Relaxed structures from a DFT study of these cases:
- an O vacancy with added N near the interface of amorphous Al2O3 on amorphous In3GaZn2O8
- an O vacancy near the interface of amorphous Al2O3 on amorphous In3GaZn2O8

They can include metastable forms and reference structures, such as a clean host or a free molecule. Learned potentials proposed many of the starting structures, and made any amorphous part.

A periodic cell (Al52Ga10In30NO157Zn20, charge +2, net moment 1 μB), relaxed in r2SCAN:
270
Lattice="11 0 0 0 11 0 0 0 26.1985" pbc="T T T"
O 0.059 10.076 0.126
O 9.918 4.729 0.232
O 7.339 9.416 0.22
In 8.298 3.459 0.418
Zn 6.643 0.116 0.628
In 2.721 3.734 0.671
O 5.761 7.149 0.683
O 1.248 7.309 0.662
Zn 3.561 0.266 0.772
O 6.041 3.203 1.091
Ga 5.883 5.285 1.077
In 3.633 7.373 1.084
O 3.999 5.207 1.498
In 0.061 5.838 1.528
In 8.745 8.757 1.517
Zn 0.058 2.419 1.576
Zn 1.137 9.11 1.583
O 3.042 9.465 1.57
O 3.252 2.042 1.89
O 9.192 2.359 1.877
O 5.317 0.077 2.053
O 1.082 4.006 2.188
O 9.429 7.027 2.346
O 0.801 0.824 2.516
In 5.402 2.033 2.689
O 8.735 10.376 2.788
O 6.476 5.536 2.92
O 4.095 7.386 3.168
Ga 2.293 1.524 3.431
O 0.2 9.219 3.429
In 4.133 9.603 3.408
Ga 10.403 10.941 3.373
Zn 4.345 4.939 3.453
O 0.677 6.453 3.588
Zn 8.955 2.435 3.752
O 7.159 1.725 3.922
Ga 10.155 7.538 4.046
O 6.063 9.184 4.013
Zn 8.046 5.269 4.084
O 4.854 3.274 4.17
O 3.351 0.309 4.331
In 0.832 4.422 4.285
Zn 2.486 7.028 4.295
In 6.123 7.187 4.298
O 9.648 4.184 4.394
In 7.393 10.667 4.472
O 10.001 1.079 4.744
O 2.889 5.192 4.724
O 8.341 7.185 4.796
O 1.723 2.551 4.854
O 2.868 8.686 5.215
Zn 1.068 9.356 5.343
In 6.272 2.657 5.679
O 7.163 4.654 5.765
O 10.757 7.917 5.802
O 8.647 9.953 5.982
O 6.176 0.411 6.062
Zn 4.186 0.464 6.094
O 5.2 6.824 6.122
In 2.889 3.994 6.441
O 0.748 4.773 6.403
Zn 1.161 1.573 6.463
In 9.401 4.124 6.529
O 4.358 2.382 6.594
In 9.465 0.669 6.803
In 8.811 8.033 6.846
O 0.704 10.643 6.814
O 8.05 2.45 6.854
Zn 0.45 6.524 7.059
In 3.913 8.142 7.071
Zn 5.964 5.356 7.158
O 10.548 2.421 7.279
O 9.473 6.006 7.557
O 4.257 10.178 7.596
O 1.813 7.747 7.801
O 2.08 2.568 7.878
O 7.085 8.482 7.928
O 4.163 4.724 8.01
In 6.521 10.592 7.989
Ga 0.858 9.39 8.197
O 8.434 0.374 8.623
O 10.172 8.773 8.635
In 4.02 2.416 8.689
O 5.928 1.54 8.931
In 7.699 2.626 8.936
O 6.796 4.721 8.869
In 0.37 2.929 9.181
O 4.366 7.862 9.172
Zn 8.591 5.479 9.26
O 9.388 3.71 9.742
Zn 2.244 7.455 9.784
O 1.809 9.574 9.77
In 3.977 9.966 9.8
In 6.54 8.021 9.87
O 10.943 1.054 10.026
In 4.76 5.218 9.975
O 3.401 0.948 10.056
O 6.097 10.052 10.137
Ga 10.124 7.963 10.309
O 1.781 3.762 10.419
O 8.489 7.078 10.386
In 9.188 0.138 10.54
Zn 1.604 0.364 10.621
O 0.517 6.858 10.63
O 4.577 3.247 10.655
Zn 5.786 1.535 10.919
O 7.835 1.692 11.015
O 3.168 6.29 11.053
O 5.972 6.436 11.159
O 9.825 9.419 11.515
Ga 2.976 2.81 11.575
In 1.382 5.324 11.879
In 9.049 3.058 11.982
O 3.712 9.493 11.97
O 2.029 1.354 12.24
Zn 7.799 6.459 12.181
In 4.453 7.43 12.306
O 10.744 4.039 12.456
O 5.228 1.209 12.712
O 7.848 4.622 12.674
O 6.206 8.53 12.715
Zn 5.459 10.313 12.81
O 2.878 4.112 12.867
O 9.965 1.335 13.162
Ga 9.908 8.94 13.32
Ga 0.783 1.463 13.54
O 8.676 7.568 13.541
In 2.443 9.476 13.62
O 0.616 8.392 13.727
O 0.886 5.681 14.05
O 3.368 7.546 14.014
Ga 5.875 2.057 14.183
Al 10.893 4.272 14.183
O 5.636 3.897 14.315
O 7.706 2.447 14.384
Al 7.456 4.265 14.353
Zn 3.805 4.513 14.4
O 1.314 10.994 14.519
In 7.102 8.54 14.599
O 0.833 2.882 14.704
O 6.336 10.499 14.66
O 9.392 9.959 14.806
Al 0.738 7.124 14.963
O 9.391 4.541 15.094
In 9.142 1.114 15.178
O 7.227 5.755 15.4
O 3.057 9.445 15.702
O 5.238 1.625 15.924
O 4.016 5.822 15.92
O 10.195 7.312 15.862
Al 3.613 7.687 15.852
Al 8.925 6.063 15.974
O 5.588 7.74 15.963
O 1.899 6.956 16.244
Al 1.805 10.597 16.221
Al 6.135 0.121 16.277
O 2.963 3.587 16.251
Al 9.752 9.014 16.307
Al 5.72 5.919 16.434
Al 1.17 2.715 16.465
O 8.064 8.501 16.627
O 10.336 2.149 16.695
Al 2.34 5.256 16.698
O 7.819 0.472 16.762
O 1.988 1.217 16.853
Al 4.516 2.944 16.919
O 0.274 9.796 16.901
O 0.604 4.399 17.001
O 5.694 4.257 17.273
Al 9.744 3.703 17.375
O 5.49 9.92 17.393
Al 6.511 8.342 17.49
O 8.864 5.291 17.571
O 8.014 3.01 17.804
O 3.841 7.815 17.873
O 6.588 6.487 18.007
Al 7.239 4.571 18.147
O 2.577 10.35 18.18
Al 7.899 1.35 18.291
Al 4.054 9.483 18.298
O 4.135 2.111 18.408
O 2.514 5.373 18.461
Al 0.829 9.721 18.628
Al 2.474 1.233 18.668
O 1.403 2.713 18.797
Al 2.681 7.038 18.951
O 6.435 0.769 19.12
Al 1.066 4.482 19.095
O 1.324 8.111 19.145
O 10.156 3.627 19.222
O 6.794 8.658 19.24
O 10.153 9.195 19.244
O 9.316 1.008 19.302
O 0.008 5.868 19.426
O 0.802 0.352 19.476
Al 10.858 1.984 19.508
Al 7.211 6.947 19.709
Al 5.011 1.713 19.907
O 7.507 4.863 19.917
Al 10.687 7.552 19.904
Al 9.415 5.201 19.986
O 8.921 6.971 20.081
O 4.487 9.492 20.1
Al 6.341 10.151 20.21
Al 9.446 10.479 20.181
O 3.249 1.047 20.401
O 3.381 6.883 20.569
O 5.795 3.013 20.948
O 5.922 6.539 20.892
O 1.769 4.51 21.042
O 7.934 10.355 20.987
O 0.444 2.06 21.244
Al 4.796 7.919 21.227
Al 1.016 0.347 21.345
O 5.497 0.51 21.305
Al 6.128 4.801 21.363
Al 3.77 10.654 21.412
O 2.092 9.923 21.515
O 0.317 7.399 21.59
O 10.449 10.584 21.587
Al 2.934 5.655 21.741
O 9.757 4.924 21.766
O 6.096 8.969 21.944
Al 6.415 1.78 22.209
Al 1.321 3.215 22.182
O 4.388 4.828 22.365
Al 1.672 8.349 22.412
O 8.131 2.184 22.459
Al 0.162 5.843 22.618
O 3.616 8.245 22.609
Al 7.542 9.702 22.567
Al 8.763 3.839 22.748
O 7.278 4.861 22.823
O 2.746 2.568 23.095
O 1.945 6.351 23.093
O 3.921 0.014 23.218
O 9.003 9.1 23.309
Al 10.477 10.225 23.27
O 1.009 0.55 23.35
O 0.463 4.129 23.384
O 6.967 0.153 23.521
Al 4.174 3.523 23.544
O 5.628 2.513 23.634
O 0.575 8.911 23.753
Al 2.624 0.951 23.9
Al 4.341 7.862 24.133
Al 8.447 1.517 24.17
O 5.764 6.883 24.186
Al 7.126 5.845 24.304
O 10.743 6.504 24.309
Al 5.341 10.822 24.25
O 9.801 0.429 24.443
O 9.217 3.297 24.39
Al 9.764 7.979 24.484
O 5.261 9.196 24.874
Al 1.519 6.568 25.034
O 8.132 7.217 24.967
Al 10.906 3.954 25.097
O 3.149 7.282 25.236
Al 0.442 0.679 25.262
O 4.147 3.526 25.312
Al 5.7 2.561 25.546
O 2.24 0.596 25.559
O 7.431 1.762 25.633
Al 6.55 8.067 25.57
O 5.057 0.842 25.664
O 6.874 4.773 25.682
O 1.435 4.897 25.691
O 0.337 2.354 25.834
N 10.131 9.088 26.087

A periodic cell (Al52Ga10In30NO157Zn20, charge +3, net moment 2 μB), relaxed in r2SCAN:
270
Lattice="11 0 0 0 11 0 0 0 26.1985" pbc="T T T"
O 9.873 6.324 0.15
O 7.595 9.442 0.206
O 0.283 9.943 0.23
In 8.105 3.473 0.258
In 2.741 3.734 0.693
O 5.593 7.343 0.744
Zn 6.853 0.113 0.809
Zn 3.508 0.298 0.759
O 5.995 3.038 0.994
Ga 5.827 5.505 1.112
In 9.395 9.104 1.148
In 3.506 7.519 1.158
O 1.338 7.678 1.206
O 3.971 5.261 1.444
In 0.381 5.866 1.639
Zn 0.111 2.502 1.66
O 9.435 3.564 1.758
O 3.24 9.676 1.79
O 3.311 2.005 1.906
Zn 1.31 9.709 1.99
O 1.209 3.995 2.431
O 5.846 0.08 2.456
O 9.497 7.452 2.451
O 8.896 10.679 2.484
O 0.829 0.854 2.599
In 5.374 2.122 2.731
O 6.685 5.667 2.771
Zn 8.56 5.809 3.028
O 4.007 7.266 3.226
Ga 2.35 1.573 3.498
Zn 8.901 2.887 3.523
Zn 4.137 5.184 3.46
Ga 10.308 0.101 3.617
In 4.318 9.507 3.6
O 0.645 6.518 3.73
O 0.246 9.459 3.651
O 7.241 2.029 3.83
O 4.803 3.528 4.124
In 7.295 10.757 4.13
O 9.544 4.6 4.203
Ga 10.258 7.758 4.17
O 3.575 0.414 4.288
O 6.18 8.983 4.286
Zn 2.408 7.133 4.398
O 10.041 1.642 4.543
In 0.716 4.423 4.491
In 6.412 6.944 4.631
O 2.725 5.292 4.897
O 1.834 2.584 4.955
O 8.57 7.189 5.006
O 2.975 8.781 5.24
Zn 1.213 9.521 5.414
O 8.988 10.256 5.431
In 6.361 2.942 5.562
O 6.894 5.056 5.705
O 10.887 8.129 5.939
Zn 4.373 0.601 6.039
O 6.437 0.597 5.952
In 9.004 5.013 6.214
In 3.156 3.973 6.349
O 5.113 6.915 6.284
In 9.191 1.121 6.435
O 0.214 4.868 6.481
Zn 1.259 1.599 6.574
O 4.58 2.47 6.613
O 8.16 3.01 6.747
In 8.941 8.477 6.845
O 1.1 10.709 6.885
In 3.936 8.328 7.139
Zn 0.432 6.627 7.164
Zn 5.88 5.503 7.348
O 10.647 2.197 7.397
O 4.356 10.373 7.58
O 9.394 6.487 7.697
O 2.176 2.799 7.809
O 1.839 7.831 7.877
O 7.19 8.78 7.9
In 6.484 10.808 7.979
O 4.196 4.741 8.137
O 8.434 0.586 8.33
Ga 0.962 9.519 8.262
In 4.073 2.547 8.736
O 10.201 9.178 8.786
O 6.006 1.728 8.92
In 7.813 2.803 8.861
O 6.862 4.856 8.927
In 0.409 3.097 9.123
O 4.431 8.078 9.228
Zn 8.677 5.624 9.302
O 9.469 3.871 9.702
Zn 2.322 7.535 9.821
In 6.609 8.183 9.854
O 1.881 9.668 9.859
In 4.03 10.124 9.885
O 3.347 1.077 10.021
In 4.864 5.216 10.109
In 9.295 0.086 10.162
O 10.951 1.28 10.158
O 6.162 10.227 10.15
Ga 10.187 8.08 10.345
O 1.88 3.795 10.393
O 8.525 7.244 10.401
Zn 1.575 0.467 10.649
O 0.555 6.917 10.574
O 4.677 3.255 10.748
O 7.996 1.678 10.848
Zn 5.996 1.601 10.93
O 3.235 6.344 11.053
O 6.048 6.56 11.153
O 9.889 9.549 11.505
Ga 3.025 2.809 11.586
In 1.43 5.355 11.85
In 9.179 2.979 11.918
O 3.788 9.575 12.026
Zn 7.887 6.425 12.14
O 2.094 1.356 12.288
In 4.508 7.487 12.318
O 10.841 4.009 12.39
O 7.915 4.567 12.569
O 5.32 1.233 12.685
O 6.237 8.616 12.722
O 2.923 4.147 12.845
Zn 5.488 10.362 12.879
O 10.004 1.377 13.238
Ga 9.918 9.011 13.291
O 8.691 7.613 13.46
Ga 0.818 1.455 13.573
In 2.447 9.468 13.636
O 0.611 8.401 13.71
O 0.88 5.697 13.981
O 3.382 7.537 13.993
Al 10.939 4.25 14.123
Ga 5.885 2.089 14.197
O 5.671 3.926 14.228
Al 7.513 4.255 14.266
O 7.707 2.438 14.391
Zn 3.832 4.506 14.4
O 1.319 10.974 14.539
In 7.151 8.514 14.617
O 0.913 2.904 14.692
O 6.34 10.472 14.666
O 9.375 9.937 14.816
Al 0.723 7.113 14.934
O 9.414 4.522 14.98
In 9.116 1.084 15.182
O 7.263 5.745 15.334
O 3.056 9.405 15.701
O 10.175 7.274 15.836
O 5.223 1.596 15.903
O 4.027 5.795 15.908
Al 8.956 5.976 15.944
Al 3.617 7.651 15.851
O 5.599 7.708 15.937
O 2.986 3.551 16.246
O 1.892 6.903 16.205
Al 1.811 10.551 16.245
Al 6.106 0.085 16.288
Al 9.744 8.977 16.315
Al 1.196 2.662 16.45
Al 5.749 5.879 16.384
O 10.359 2.077 16.637
O 8.056 8.495 16.636
Al 2.341 5.21 16.686
O 7.792 0.418 16.766
O 2.034 1.175 16.851
Al 4.514 2.896 16.933
O 0.273 9.742 16.897
O 0.617 4.324 17.01
O 5.715 4.201 17.195
Al 9.745 3.58 17.378
O 5.467 9.869 17.394
O 8.862 5.167 17.514
Al 6.505 8.293 17.492
O 8.006 2.898 17.812
O 3.822 7.765 17.857
O 6.594 6.427 17.961
Al 7.233 4.473 18.101
O 2.56 10.286 18.184
Al 7.882 1.244 18.324
Al 4.045 9.422 18.324
O 4.176 2.064 18.43
O 2.506 5.306 18.443
Al 0.8 9.629 18.628
Al 2.513 1.165 18.675
O 1.399 2.588 18.816
Al 2.666 6.971 18.931
Al 1.058 4.379 19.067
O 1.29 8.018 19.136
O 6.427 0.641 19.158
O 10.166 3.498 19.158
O 6.772 8.568 19.25
O 10.1 9.096 19.21
O 9.294 0.896 19.341
O 10.991 5.764 19.435
O 0.754 0.209 19.525
Al 10.852 1.864 19.532
Al 7.174 6.834 19.69
Al 5.034 1.595 19.94
O 7.452 4.772 19.863
Al 9.389 5.039 19.948
Al 10.624 7.454 19.88
O 8.883 6.824 20.065
O 4.473 9.406 20.129
Al 9.431 10.353 20.214
Al 6.324 10.044 20.252
O 3.31 0.926 20.379
O 3.369 6.79 20.539
O 5.877 2.889 20.946
O 1.746 4.333 20.933
O 5.89 6.431 20.891
O 7.919 10.241 21.034
O 0.406 1.88 21.277
Al 6.099 4.682 21.314
Al 4.753 7.799 21.261
Al 0.923 0.169 21.385
O 5.532 0.425 21.397
Al 3.749 10.545 21.446
O 9.809 4.539 21.595
Al 2.89 5.5 21.641
O 0.147 7.433 21.588
O 2.061 9.822 21.567
O 10.391 10.379 21.674
O 6.07 8.827 21.956
Al 1.288 3.095 22.108
Al 6.466 1.769 22.246
O 4.313 4.578 22.212
Al 0.067 5.728 22.447
Al 1.668 8.117 22.39
O 3.572 8.167 22.615
Al 7.508 9.529 22.578
O 8.125 2.226 22.803
O 1.822 6.263 22.83
O 7.101 4.808 22.877
O 2.688 2.398 23.03
Al 8.814 4.153 23.03
O 8.963 8.908 23.334
O 3.883 10.895 23.272
O 0.544 4.001 23.39
Al 10.457 9.971 23.365
O 0.915 0.353 23.463
Al 4.093 3.38 23.502
O 9.668 5.927 23.549
O 6.987 10.944 23.616
O 5.542 2.33 23.689
Al 2.546 0.827 23.879
O 0.676 8.733 23.902
Al 8.318 1.125 24.202
Al 9.095 7.389 24.19
Al 4.055 7.77 24.236
Al 6.481 5.755 24.259
O 4.862 6.263 24.297
Al 5.311 10.668 24.268
O 9.742 0.164 24.572
O 7.41 7.223 24.644
O 9.276 3.623 24.719
O 5.272 9.007 24.792
Al 0.037 3.731 25.034
O 4.014 3.299 25.293
Al 0.407 0.512 25.369
O 2.772 7.998 25.398
O 2.234 0.623 25.574
Al 5.559 2.325 25.569
O 7.452 1.621 25.673
Al 1.01 8.319 25.657
O 5.106 0.582 25.796
O 6.781 4.94 25.807
N 10.16 7.494 25.753
Al 6.509 8.239 25.777
O 0.16 2.172 25.937
O 1.073 4.727 26.082

A periodic cell (Al52Ga10In30NO157Zn20, charge +1), relaxed in r2SCAN:
270
Lattice="11 0 0 0 11 0 0 0 26.1985" pbc="T T T"
In 8.12 3.521 0.219
O 7.492 9.47 0.227
O 0.387 9.981 0.176
O 9.788 6.24 0.327
In 2.749 3.691 0.679
O 5.559 7.273 0.695
Zn 6.843 0.141 0.85
Zn 3.505 0.305 0.764
O 5.991 3.075 1.008
Ga 5.803 5.428 1.087
In 3.497 7.505 1.13
In 9.314 9.027 1.146
O 1.352 7.68 1.218
O 3.95 5.23 1.442
Zn 0.074 2.551 1.65
In 0.413 5.853 1.577
O 9.38 3.617 1.774
O 3.245 9.677 1.77
O 3.322 2.007 1.922
Zn 1.295 9.666 1.956
O 1.198 4.007 2.414
O 8.876 10.694 2.439
O 5.817 0.118 2.483
O 0.815 0.908 2.544
O 6.73 5.622 2.704
Zn 8.653 5.718 2.722
O 9.233 7.583 2.66
In 5.373 2.16 2.751
O 3.955 7.261 3.192
Ga 10.321 0.131 3.516
Ga 2.326 1.574 3.492
Zn 4.116 5.217 3.461
Zn 8.871 2.916 3.568
O 0.248 9.498 3.64
In 4.309 9.483 3.597
O 0.579 6.548 3.696
O 7.226 2.031 3.85
O 4.775 3.558 4.145
In 7.297 10.738 4.138
O 9.518 4.64 4.169
Ga 10.182 7.761 4.236
O 6.205 8.939 4.174
O 3.49 0.368 4.298
Zn 2.343 7.154 4.357
O 10.013 1.617 4.512
In 0.682 4.45 4.473
In 6.516 6.917 4.584
O 1.807 2.602 4.932
O 2.688 5.322 4.886
O 8.56 7.181 5.216
O 2.99 8.748 5.245
Zn 1.231 9.539 5.374
O 8.927 10.235 5.501
In 6.35 2.917 5.591
O 6.877 5.024 5.678
O 6.367 0.551 5.932
Zn 4.322 0.565 6.037
O 10.9 8.162 5.957
In 8.982 5.076 6.196
In 3.166 3.969 6.295
O 5.215 6.984 6.27
In 9.219 1.119 6.437
O 0.171 4.885 6.453
Zn 1.274 1.595 6.572
O 4.551 2.44 6.593
O 8.162 3 6.731
In 8.931 8.494 6.938
O 1.223 10.686 6.876
Zn 0.433 6.628 7.164
In 3.954 8.3 7.155
Zn 5.899 5.53 7.326
O 10.67 2.063 7.466
O 4.34 10.356 7.597
O 2.178 2.852 7.777
O 9.437 6.499 7.764
O 1.855 7.808 7.895
In 6.461 10.81 7.983
O 4.21 4.769 8.091
O 7.21 8.808 8.056
Ga 0.985 9.504 8.233
O 8.41 0.579 8.329
In 4.055 2.566 8.715
In 7.819 2.803 8.841
O 10.219 9.2 8.802
O 5.995 1.747 8.88
O 6.872 4.852 8.906
In 0.406 3.074 9.093
Zn 8.661 5.632 9.32
O 4.429 8.098 9.272
O 9.47 3.876 9.702
Zn 2.33 7.54 9.843
O 1.843 9.686 9.861
In 3.978 10.15 9.885
O 3.284 1.11 10.002
In 6.606 8.256 10.019
In 9.308 0.088 10.136
In 4.874 5.218 10.075
O 6.095 10.315 10.204
O 10.88 1.376 10.341
O 1.865 3.769 10.39
O 8.534 7.245 10.446
Ga 10.196 8.076 10.352
O 0.569 6.93 10.614
Zn 1.514 0.476 10.663
O 4.676 3.259 10.713
O 7.993 1.673 10.837
Zn 6.004 1.581 10.9
O 3.243 6.327 11.055
O 6.056 6.507 11.172
O 9.885 9.546 11.514
Ga 3.035 2.769 11.559
In 9.259 2.947 11.846
In 1.455 5.327 11.847
O 3.746 9.549 12.011
Zn 7.907 6.376 12.156
O 2.119 1.32 12.314
In 4.516 7.493 12.301
O 10.852 4.032 12.413
O 7.972 4.521 12.589
O 6.285 8.62 12.605
O 5.31 1.26 12.668
O 2.925 4.101 12.836
Zn 5.507 10.376 12.793
O 10.017 1.399 13.273
Ga 9.925 8.982 13.29
O 8.71 7.575 13.493
Ga 0.837 1.45 13.582
In 2.454 9.471 13.632
O 0.621 8.385 13.726
O 0.919 5.673 14.023
O 3.41 7.538 13.994
Al 10.956 4.238 14.142
Ga 5.883 2.077 14.184
O 5.686 3.921 14.233
Al 7.534 4.218 14.273
Zn 3.85 4.51 14.36
O 7.698 2.415 14.452
In 7.132 8.517 14.553
O 1.309 10.958 14.554
O 0.923 2.889 14.716
O 6.323 10.446 14.655
O 9.39 9.928 14.809
Al 0.742 7.101 14.948
O 9.444 4.497 15.034
In 9.135 1.075 15.19
O 7.279 5.713 15.338
O 3.055 9.395 15.71
Al 3.633 7.645 15.84
O 5.23 1.581 15.902
O 4.037 5.778 15.894
O 10.2 7.261 15.86
O 5.61 7.692 15.914
Al 8.963 5.979 15.952
O 1.914 6.9 16.22
Al 1.808 10.537 16.246
Al 6.122 0.069 16.266
O 2.993 3.533 16.265
Al 9.747 8.967 16.301
Al 5.76 5.862 16.367
Al 1.213 2.649 16.47
O 8.063 8.47 16.61
O 10.375 2.058 16.667
Al 2.362 5.199 16.676
O 7.805 0.397 16.773
O 2.045 1.154 16.863
Al 4.524 2.877 16.929
O 0.27 9.738 16.912
O 0.629 4.316 17.024
O 5.718 4.189 17.2
Al 9.757 3.581 17.362
O 5.476 9.862 17.383
O 8.868 5.167 17.529
Al 6.515 8.288 17.469
O 8.016 2.888 17.809
O 6.596 6.423 17.948
O 3.845 7.76 17.855
Al 7.24 4.461 18.095
O 2.57 10.275 18.206
Al 7.893 1.231 18.324
Al 4.062 9.418 18.324
O 4.191 2.045 18.431
O 2.523 5.303 18.436
Al 0.807 9.632 18.644
Al 2.525 1.152 18.686
O 1.41 2.581 18.813
Al 2.675 6.97 18.916
Al 1.068 4.378 19.052
O 1.296 8.013 19.124
O 6.446 0.624 19.169
O 10.173 3.495 19.155
O 6.783 8.568 19.234
O 10.113 9.103 19.235
O 9.295 0.893 19.36
O 0.001 5.765 19.418
O 0.757 0.211 19.545
Al 10.859 1.861 19.529
Al 7.178 6.835 19.671
Al 5.048 1.577 19.941
O 7.455 4.768 19.854
Al 9.398 5.044 19.926
Al 10.632 7.452 19.869
O 8.888 6.824 20.034
O 4.487 9.401 20.132
Al 9.44 10.354 20.241
Al 6.34 10.027 20.27
O 3.327 0.92 20.386
O 3.376 6.794 20.527
O 5.889 2.88 20.932
O 1.76 4.331 20.908
O 5.892 6.43 20.865
O 7.932 10.209 21.062
O 0.406 1.893 21.279
Al 6.104 4.68 21.291
Al 4.758 7.795 21.261
Al 0.918 0.182 21.425
O 5.546 0.412 21.403
Al 3.749 10.533 21.458
O 9.806 4.585 21.591
Al 2.893 5.502 21.621
O 0.146 7.439 21.575
O 2.055 9.829 21.556
O 10.388 10.388 21.708
O 6.085 8.807 21.961
Al 1.292 3.116 22.098
Al 6.474 1.765 22.241
O 4.323 4.577 22.172
Al 1.659 8.133 22.386
Al 0.057 5.763 22.463
O 3.566 8.2 22.594
Al 7.522 9.496 22.615
O 8.128 2.218 22.791
O 7.108 4.824 22.845
O 1.829 6.272 22.808
O 2.702 2.435 23.011
Al 8.816 4.186 23.021
O 3.888 10.915 23.28
O 0.539 4.021 23.371
O 8.969 8.88 23.396
Al 10.446 9.955 23.397
O 0.95 0.368 23.467
Al 4.115 3.404 23.488
O 9.68 5.952 23.587
O 6.992 10.932 23.632
O 5.55 2.337 23.672
Al 2.57 0.881 23.882
O 0.676 8.726 23.882
Al 8.322 1.132 24.205
Al 6.474 5.779 24.22
O 4.855 6.283 24.199
Al 4.024 7.777 24.219
Al 9.131 7.382 24.343
Al 5.314 10.678 24.291
O 9.757 0.186 24.565
O 9.277 3.629 24.684
O 7.399 7.224 24.667
O 5.232 9.01 24.795
Al 0.035 3.763 25.021
O 4.045 3.337 25.273
Al 0.434 0.541 25.379
O 2.73 7.957 25.373
O 2.263 0.787 25.581
Al 5.582 2.359 25.563
O 7.449 1.66 25.666
O 6.715 4.882 25.723
Al 0.949 8.304 25.66
O 5.108 0.617 25.799
Al 6.47 8.237 25.784
O 0.103 2.2 25.934
N 10.094 7.585 25.923
O 1.133 4.713 26.038
